Relaxed structures from a DFT study of the bcc W(110) / one sheet of 2H-TaS2 / bcc W(110) junction

They can include metastable forms and reference structures, such as a clean host or a free molecule. Learned potentials proposed many of the starting structures, and made any amorphous part.

The stack (S16Ta8W110), relaxed in r2SCAN+rVV10 under constraints:
134
Lattice="6.7688 0 0 -0.1813 11.3983 0 0 0 39" pbc="T T F"
W 2.145 0.518 6.5
W 6.436 1.554 6.5
W 3.959 2.591 6.5
W 1.481 3.627 6.5
W 5.772 4.663 6.5
W 3.294 5.699 6.5
W 0.816 6.735 6.5
W 5.107 7.772 6.5
W 2.629 8.808 6.5
W 0.151 9.844 6.5
W 4.442 10.88 6.5
W 0 0 8.743
W 4.291 1.036 8.743
W 1.813 2.072 8.743
W 6.104 3.109 8.743
W 3.626 4.145 8.743
W 1.148 5.181 8.743
W 5.439 6.217 8.743
W 2.961 7.253 8.743
W 0.483 8.29 8.743
W 4.774 9.326 8.743
W 2.297 10.362 8.743
W 2.142 0.517 10.984
W 6.433 1.552 10.982
W 3.954 2.59 10.988
W 1.478 3.628 10.987
W 5.771 4.662 10.993
W 3.294 5.703 10.993
W 0.821 6.737 10.995
W 5.112 7.772 10.988
W 2.634 8.81 10.992
W 0.154 9.843 10.985
W 4.443 10.878 10.985
W 0 0.004 13.218
W 4.284 1.038 13.214
W 1.797 2.064 13.213
W 6.099 3.113 13.23
W 3.619 4.147 13.224
W 1.151 5.177 13.245
W 5.446 6.216 13.223
W 2.969 7.259 13.246
W 0.499 8.278 13.235
W 4.784 9.343 13.221
W 2.3 10.354 13.228
W 2.139 0.59 15.424
W 6.384 1.518 15.43
W 3.913 2.627 15.379
W 1.447 3.639 15.427
W 5.772 4.632 15.409
W 3.315 5.7 15.439
W 5.159 7.736 15.383
W 0.184 9.876 15.419
W 4.446 10.824 15.428
W 0.832 6.744 15.453
W 2.666 8.817 15.466
S 4.128 4.11 17.529
S 2.253 7.135 17.512
S 0.497 4.241 17.646
S 5.618 7.297 17.721
S 2.336 1.249 17.812
S 4.002 10.057 17.78
S 5.812 1.383 17.872
S 0.456 9.993 17.855
Ta 2.305 3.338 19.134
Ta 3.944 6.115 19.086
Ta 0.59 6.194 19.137
Ta 2.252 9.018 19.197
Ta 4.065 0.495 19.42
Ta 5.727 3.318 19.361
Ta 5.598 9.037 19.423
Ta 0.65 0.416 19.472
S 3.932 4.294 20.702
S 5.629 6.948 20.746
S 2.337 7.082 20.686
S 2.325 1.598 20.836
S 0.709 4.358 20.778
S 3.791 9.941 20.913
S 5.729 1.436 21.045
S 0.651 9.808 21.029
W 0.025 0.001 23.118
W 4.31 1.045 23.105
W 6.144 3.119 23.092
W 3.662 4.177 23.139
W 1.155 5.126 23.129
W 5.436 6.29 23.134
W 2.913 7.218 23.127
W 4.744 9.339 23.13
W 2.301 10.332 23.149
W 1.869 2.038 23.174
W 0.442 8.327 23.179
W 2.156 0.517 25.335
W 6.448 1.561 25.312
W 3.978 2.58 25.323
W 1.494 3.644 25.336
W 5.779 4.655 25.33
W 3.297 5.704 25.339
W 0.812 6.737 25.344
W 5.094 7.764 25.345
W 2.627 8.813 25.328
W 0.148 9.846 25.333
W 4.448 10.877 25.312
W 0.004 0.005 27.564
W 4.299 1.039 27.562
W 1.822 2.073 27.569
W 6.112 3.111 27.565
W 3.632 4.145 27.572
W 1.152 5.179 27.572
W 5.439 6.217 27.573
W 2.961 7.251 27.575
W 0.483 8.29 27.569
W 4.775 9.328 27.57
W 2.3 10.361 27.565
W 2.149 0.519 29.814
W 6.44 1.555 29.814
W 3.962 2.591 29.814
W 1.484 3.627 29.814
W 5.775 4.664 29.814
W 3.297 5.7 29.814
W 0.819 6.736 29.814
W 5.11 7.772 29.814
W 2.632 8.808 29.814
W 0.155 9.845 29.814
W 4.446 10.881 29.814
W 0.004 0.001 32.057
W 4.294 1.037 32.057
W 1.817 2.073 32.057
W 6.108 3.109 32.057
W 3.63 4.146 32.057
W 1.152 5.182 32.057
W 5.443 6.218 32.057
W 2.965 7.254 32.057
W 0.487 8.29 32.057
W 4.778 9.327 32.057
W 2.3 10.363 32.057

The stack (S16Ta8W110), relaxed in r2SCAN+rVV10 under constraints:
134
Lattice="6.7688 0 0 -0.1813 11.3983 0 0 0 39" pbc="T T F"
W 2.145 0.518 6.5
W 6.436 1.554 6.5
W 3.959 2.591 6.5
W 1.481 3.627 6.5
W 5.772 4.663 6.5
W 3.294 5.699 6.5
W 0.816 6.735 6.5
W 5.107 7.772 6.5
W 2.629 8.808 6.5
W 0.151 9.844 6.5
W 4.442 10.88 6.5
W 0 0 8.743
W 4.291 1.036 8.743
W 1.813 2.072 8.743
W 6.104 3.109 8.743
W 3.626 4.145 8.743
W 1.148 5.181 8.743
W 5.439 6.217 8.743
W 2.961 7.253 8.743
W 0.483 8.29 8.743
W 4.774 9.326 8.743
W 2.297 10.362 8.743
W 2.145 0.517 10.993
W 6.437 1.558 10.993
W 3.963 2.593 10.995
W 1.486 3.627 10.988
W 5.777 4.665 10.992
W 3.296 5.698 10.985
W 0.817 6.733 10.985
W 5.103 7.771 10.984
W 2.625 8.805 10.982
W 0.147 9.844 10.988
W 4.439 10.881 10.987
W 6.762 0.002 13.224
W 4.294 1.032 13.245
W 1.82 2.071 13.223
W 6.112 3.114 13.246
W 3.642 4.133 13.235
W 1.158 5.198 13.221
W 5.443 6.209 13.228
W 2.961 7.258 13.218
W 0.476 8.291 13.214
W 4.758 9.318 13.213
W 2.291 10.367 13.229
W 2.146 0.487 15.408
W 6.457 1.555 15.439
W 1.533 3.591 15.383
W 3.326 5.731 15.419
W 0.819 6.679 15.428
W 5.1 7.843 15.424
W 2.577 8.772 15.43
W 0.106 9.88 15.378
W 4.408 10.892 15.427
W 3.974 2.599 15.453
W 5.809 4.673 15.466
S 5.393 2.989 17.513
S 0.317 11.361 17.529
S 3.638 0.095 17.645
S 1.99 3.15 17.721
S 0.373 5.91 17.78
S 5.295 8.501 17.812
S 3.597 5.847 17.855
S 2.002 8.635 17.872
Ta 0.315 1.969 19.086
Ta 3.73 2.048 19.138
Ta 5.264 10.59 19.134
Ta 5.392 4.872 19.198
Ta 1.969 4.89 19.423
Ta 0.255 7.747 19.42
Ta 1.918 10.571 19.36
Ta 3.609 7.668 19.472
S 0.303 0.147 20.702
S 2.001 2.802 20.746
S 5.478 2.936 20.686
S 3.849 0.211 20.778
S 5.284 8.85 20.836
S 0.162 5.795 20.913
S 3.79 5.662 21.03
S 1.919 8.688 21.045
W 0.035 0.031 23.139
W 4.297 0.98 23.13
W 1.809 2.144 23.134
W 6.055 3.072 23.127
W 1.117 5.192 23.131
W 5.443 6.186 23.149
W 2.986 7.253 23.118
W 0.502 8.298 23.106
W 2.336 10.371 23.092
W 3.584 4.181 23.18
W 4.83 9.29 23.175
W 2.152 0.509 25.33
W 6.439 1.558 25.339
W 3.954 2.591 25.344
W 1.467 3.618 25.345
W 5.769 4.667 25.328
W 3.29 5.7 25.334
W 0.822 6.731 25.312
W 5.117 7.77 25.335
W 2.64 8.813 25.312
W 0.17 9.832 25.323
W 4.455 10.897 25.336
W 4.295 1.033 27.572
W 1.813 2.071 27.573
W 6.103 3.105 27.576
W 3.625 4.144 27.569
W 1.148 5.181 27.571
W 5.442 6.215 27.565
W 2.965 7.257 27.565
W 0.491 8.291 27.562
W 4.783 9.325 27.569
W 2.304 10.363 27.566
W -0.176 11.397 27.572
W 2.149 0.518 29.814
W 6.44 1.554 29.814
W 3.962 2.59 29.814
W 1.484 3.626 29.814
W 5.775 4.662 29.814
W 3.297 5.699 29.814
W 0.819 6.735 29.814
W 5.11 7.771 29.814
W 2.632 8.807 29.814
W 0.154 9.843 29.814
W 4.445 10.88 29.814
W 0.003 -0.001 32.057
W 4.294 1.036 32.057
W 1.816 2.072 32.057
W 6.107 3.108 32.057
W 3.629 4.144 32.057
W 1.151 5.18 32.057
W 5.442 6.217 32.057
W 2.964 7.253 32.057
W 0.487 8.289 32.057
W 4.778 9.325 32.057
W 2.3 10.362 32.057

The stack (S16Ta8W110), relaxed in r2SCAN+rVV10 under constraints:
134
Lattice="6.7688 0 0 -0.1813 11.3983 0 0 0 39" pbc="T T F"
W 2.145 0.518 6.5
W 6.436 1.554 6.5
W 3.959 2.591 6.5
W 1.481 3.627 6.5
W 5.772 4.663 6.5
W 3.294 5.699 6.5
W 0.816 6.735 6.5
W 5.107 7.772 6.5
W 2.629 8.808 6.5
W 0.151 9.844 6.5
W 4.442 10.88 6.5
W 0 0 8.743
W 4.291 1.036 8.743
W 1.813 2.072 8.743
W 6.104 3.109 8.743
W 3.626 4.145 8.743
W 1.148 5.181 8.743
W 5.439 6.217 8.743
W 2.961 7.253 8.743
W 0.483 8.29 8.743
W 4.774 9.326 8.743
W 2.297 10.362 8.743
W 2.148 0.517 10.988
W 6.435 1.553 10.987
W 3.957 2.586 10.981
W 1.476 3.625 10.988
W 5.767 4.662 10.982
W 3.291 5.695 10.988
W 0.816 6.74 10.989
W 5.11 7.774 10.995
W 2.633 8.81 10.989
W 0.157 9.847 10.995
W 4.448 10.88 10.988
W 4.295 1.045 13.224
W 1.81 2.075 13.22
W 6.092 3.095 13.215
W 3.619 4.149 13.221
W 1.131 5.175 13.215
W 5.44 6.221 13.229
W 2.967 7.255 13.222
W 0.486 8.292 13.249
W 4.794 9.316 13.241
W 2.311 10.38 13.22
W -0.173 11.39 13.239
W 2.168 0.455 15.427
W 6.453 1.633 15.446
W 3.922 2.555 15.436
W 1.436 3.679 15.399
W 5.719 4.692 15.407
W 3.269 5.673 15.365
W 0.814 6.737 15.434
W 2.674 8.766 15.367
W 4.495 10.901 15.415
W 5.114 7.762 15.479
W 0.203 9.849 15.475
S -0.085 8.054 17.525
S 1.775 5.067 17.608
S 3.328 8.175 17.649
S 5.14 5.08 17.749
S 1.657 11.018 17.767
S 5.001 10.973 17.801
S 0.083 2.26 17.882
S 3.464 2.329 17.878
Ta 1.649 7.087 19.134
Ta 5.056 7.101 19.154
Ta -0.028 9.933 19.233
Ta 3.413 4.284 19.322
Ta 3.323 9.983 19.284
Ta 0.063 4.235 19.372
Ta 1.741 1.388 19.474
Ta 5.148 1.402 19.451
S -0.01 7.959 20.724
S 3.374 8.028 20.729
S 1.747 5.318 20.841
S 5.092 5.274 20.805
S 5.05 10.781 20.858
S 3.421 2.476 20.958
S 1.684 10.764 20.998
S 0.006 2.356 21.08
W 5.211 2.07 23.128
W 0.3 4.158 23.131
W 0.911 1.045 23.172
W 2.771 3.074 23.239
W 4.592 5.209 23.192
W 2.083 6.162 23.179
W 6.368 7.339 23.16
W 3.837 8.261 23.171
W 1.351 9.386 23.207
W 5.635 10.398 23.2
W 3.185 11.38 23.243
W 5.537 0.529 25.377
W 3.064 1.563 25.385
W 0.583 2.6 25.357
W 4.891 3.625 25.366
W 2.408 4.689 25.386
W -0.076 5.698 25.368
W 4.21 6.752 25.382
W 1.726 7.781 25.387
W 6.008 8.801 25.391
W 3.534 9.856 25.386
W 1.046 10.881 25.392
W 3.388 0.004 27.619
W 0.913 1.048 27.617
W 5.207 2.082 27.611
W 2.729 3.118 27.617
W 0.254 4.155 27.611
W 4.545 5.188 27.619
W 2.064 6.223 27.618
W 6.35 7.259 27.619
W 3.872 8.292 27.625
W 1.391 9.331 27.619
W 5.682 10.369 27.624
W 5.536 0.525 29.863
W 3.058 1.562 29.863
W 0.58 2.598 29.863
W 4.871 3.634 29.863
W 2.393 4.67 29.863
W -0.084 5.706 29.863
W 4.207 6.743 29.863
W 1.729 7.779 29.863
W 6.02 8.815 29.863
W 3.542 9.851 29.863
W 1.064 10.887 29.863
W 3.391 0.007 32.106
W 0.913 1.043 32.106
W 5.204 2.08 32.106
W 2.726 3.116 32.106
W 0.248 4.152 32.106
W 4.539 5.188 32.106
W 2.061 6.225 32.106
W 6.352 7.261 32.106
W 3.874 8.297 32.106
W 1.396 9.333 32.106
W 5.687 10.369 32.106

The stack (S16Ta8W109), relaxed in r2SCAN+rVV10 under constraints:
133
Lattice="6.7688 0 0 -0.1813 11.3983 0 0 0 39" pbc="T T F"
W 2.145 0.518 6.5
W 6.436 1.554 6.5
W 3.959 2.591 6.5
W 1.481 3.627 6.5
W 5.772 4.663 6.5
W 3.294 5.699 6.5
W 0.816 6.735 6.5
W 5.107 7.772 6.5
W 2.629 8.808 6.5
W 0.151 9.844 6.5
W 4.442 10.88 6.5
W 0 0 8.743
W 4.291 1.036 8.743
W 1.813 2.072 8.743
W 6.104 3.109 8.743
W 3.626 4.145 8.743
W 1.148 5.181 8.743
W 5.439 6.217 8.743
W 2.961 7.253 8.743
W 0.483 8.29 8.743
W 4.774 9.326 8.743
W 2.297 10.362 8.743
W 2.153 0.517 10.987
W 6.439 1.553 10.991
W 3.958 2.588 10.985
W 1.48 3.621 10.981
W 5.766 4.661 10.985
W 3.287 5.698 10.982
W 0.812 6.732 10.986
W 5.107 7.776 10.99
W 2.63 8.809 10.994
W 0.154 9.847 10.992
W 4.449 10.883 10.996
W 0.013 0.017 13.232
W 4.302 1.02 13.242
W 1.822 2.085 13.22
W 6.102 3.105 13.216
W 3.617 4.137 13.214
W 1.137 5.187 13.219
W 5.416 6.21 13.21
W 2.962 7.255 13.228
W 0.484 8.296 13.224
W 2.316 10.357 13.235
W 4.775 9.323 13.253
W 0.786 6.715 15.339
W 2.203 0.509 15.405
W 6.469 1.524 15.432
W 3.974 2.655 15.431
W 1.449 3.57 15.432
W 5.732 4.727 15.407
W 3.239 5.704 15.418
W 5.092 7.779 15.438
W 0.192 9.788 15.393
W 2.639 8.789 15.451
W 4.497 10.907 15.497
S 4.069 8.798 17.587
S 0.816 8.907 17.642
S 6.031 0.31 17.659
S 5.963 5.766 17.69
S 2.556 0.369 17.813
S 0.94 3.128 17.849
S 2.54 5.898 17.788
S 4.201 3.039 17.871
Ta 5.853 7.842 19.094
Ta 4.144 10.729 19.191
Ta 5.948 2.156 19.345
Ta 2.489 7.856 19.258
Ta 0.732 10.729 19.301
Ta 0.856 5.032 19.392
Ta 4.212 4.977 19.369
Ta 2.552 2.144 19.485
S 0.727 8.746 20.721
S 4.249 8.813 20.73
S 5.961 0.211 20.845
S 5.874 6.08 20.773
S 2.695 0.114 20.907
S 0.776 3.124 20.953
S 4.291 3.109 21.029
S 2.54 5.996 20.953
W 1.877 2.186 23.094
W 6.262 3.2 23.108
W 3.744 4.259 23.128
W 1.255 5.314 23.081
W 3.068 7.356 23.121
W 0.588 8.461 23.148
W 4.824 9.362 23.122
W 2.269 10.561 23.139
W 6.767 0.082 23.154
W 5.554 6.313 23.16
W 2.233 0.644 25.288
W 6.492 1.664 25.281
W 4.052 2.707 25.254
W 1.576 3.729 25.277
W 5.873 4.766 25.308
W 3.38 5.831 25.315
W 0.904 6.833 25.312
W 5.193 7.902 25.322
W 2.704 8.926 25.324
W 0.217 9.958 25.339
W 4.508 11 25.299
W 0.085 0.118 27.543
W 4.37 1.15 27.53
W 1.894 2.188 27.532
W 6.195 3.222 27.536
W 3.715 4.247 27.525
W 1.238 5.291 27.54
W 5.526 6.328 27.55
W 3.046 7.365 27.543
W 4.851 9.45 27.54
W 2.37 10.477 27.549
W 0.563 8.404 27.552
W 2.229 0.632 29.784
W 6.52 1.668 29.784
W 4.042 2.704 29.784
W 1.564 3.741 29.784
W 5.855 4.777 29.784
W 3.377 5.813 29.784
W 0.899 6.849 29.784
W 5.19 7.885 29.784
W 2.712 8.922 29.784
W 0.234 9.958 29.784
W 4.525 10.994 29.784
W 0.083 0.114 32.027
W 4.374 1.15 32.027
W 1.896 2.186 32.027
W 6.187 3.223 32.027
W 3.709 4.259 32.027
W 1.232 5.295 32.027
W 5.523 6.331 32.027
W 3.045 7.367 32.027
W 0.567 8.404 32.027
W 4.858 9.44 32.027
W 2.38 10.476 32.027

One of the parted halves (S16Ta8W55), relaxed in r2SCAN+rVV10 with the first 22 atoms held:
79
Lattice="6.7688 0 0 -0.1813 11.3983 0 0 0 39" pbc="T T F"
W 2.145 0.518 6.5
W 6.436 1.554 6.5
W 3.959 2.591 6.5
W 1.481 3.627 6.5
W 5.772 4.663 6.5
W 3.294 5.699 6.5
W 0.816 6.735 6.5
W 5.107 7.772 6.5
W 2.629 8.808 6.5
W 0.151 9.844 6.5
W 4.442 10.88 6.5
W 0 0 8.743
W 4.291 1.036 8.743
W 1.813 2.072 8.743
W 6.104 3.109 8.743
W 3.626 4.145 8.743
W 1.148 5.181 8.743
W 5.439 6.217 8.743
W 2.961 7.253 8.743
W 0.483 8.29 8.743
W 4.774 9.326 8.743
W 2.297 10.362 8.743
W 2.146 0.515 10.982
W 6.436 1.551 10.975
W 3.953 2.589 10.984
W 1.475 3.628 10.981
W 5.769 4.664 10.984
W 3.294 5.705 10.993
W 0.818 6.737 10.995
W 5.111 7.774 11
W 2.635 8.808 10.998
W 0.154 9.839 10.991
W 4.444 10.877 10.987
W 0.005 0.007 13.192
W 4.289 1.045 13.209
W 1.805 2.061 13.201
W 6.095 3.121 13.211
W 3.616 4.132 13.211
W 1.15 5.187 13.228
W 5.447 6.226 13.232
W 4.771 9.34 13.243
W 2.309 10.346 13.24
W 2.96 7.255 13.264
W 0.516 8.276 13.254
W 2.153 0.57 15.406
W 6.426 1.516 15.391
W 3.908 2.627 15.433
W 1.438 3.66 15.406
W 5.729 4.616 15.382
W 3.296 5.71 15.406
W 5.156 7.732 15.394
W 0.207 9.853 15.375
W 4.494 10.857 15.413
W 0.817 6.71 15.484
W 2.688 8.839 15.647
S 2.534 6.874 17.505
S 4.552 3.991 17.598
S 5.99 6.979 17.607
S 4.274 9.77 17.625
S 2.805 1.176 17.697
S 0.85 9.822 17.696
S 6.161 1.263 17.784
S 0.99 4.007 17.755
Ta 4.312 5.967 19.147
Ta 2.762 3.145 19.222
Ta 0.944 5.983 19.211
Ta 2.58 8.796 19.154
Ta 5.981 8.806 19.24
Ta 1.08 0.28 19.289
Ta 4.443 0.272 19.277
Ta 6.106 3.123 19.358
S 2.641 6.907 20.692
S 5.987 6.888 20.725
S 4.25 9.715 20.735
S 2.772 1.238 20.788
S 6.141 1.191 20.842
S 1.065 4.098 20.791
S 4.378 4.125 20.764
S 0.926 9.723 20.757

One of the parted halves (W55), relaxed in r2SCAN+rVV10 with the first 22 atoms held:
55
Lattice="6.7688 0 0 -0.1813 11.3983 0 0 0 39" pbc="T T F"
W 2.149 0.519 29.814
W 6.44 1.555 29.814
W 3.962 2.591 29.814
W 1.484 3.627 29.814
W 5.775 4.664 29.814
W 3.297 5.7 29.814
W 0.819 6.736 29.814
W 5.11 7.772 29.814
W 2.632 8.808 29.814
W 0.155 9.845 29.814
W 4.446 10.881 29.814
W 0.004 0.001 32.057
W 4.294 1.037 32.057
W 1.817 2.073 32.057
W 6.108 3.109 32.057
W 3.63 4.146 32.057
W 1.152 5.182 32.057
W 5.443 6.218 32.057
W 2.965 7.254 32.057
W 0.487 8.29 32.057
W 4.778 9.327 32.057
W 2.3 10.363 32.057
W 0.003 0.001 23.151
W 4.294 1.038 23.151
W 1.816 2.073 23.151
W 6.107 3.11 23.15
W 3.63 4.146 23.151
W 1.152 5.182 23.15
W 5.443 6.219 23.151
W 2.965 7.255 23.151
W 0.487 8.291 23.151
W 4.778 9.327 23.151
W 2.3 10.363 23.151
W 2.149 0.519 25.324
W 6.44 1.555 25.324
W 3.962 2.592 25.324
W 1.484 3.628 25.324
W 5.775 4.664 25.324
W 3.297 5.7 25.324
W 0.819 6.736 25.324
W 5.11 7.773 25.324
W 2.632 8.809 25.324
W 0.154 9.845 25.324
W 4.445 10.881 25.324
W 0.003 0.001 27.57
W 4.294 1.037 27.57
W 1.816 2.073 27.57
W 6.107 3.11 27.57
W 3.63 4.146 27.57
W 1.152 5.182 27.57
W 5.443 6.218 27.57
W 2.965 7.254 27.57
W 0.487 8.291 27.57
W 4.778 9.327 27.57
W 2.3 10.363 27.57
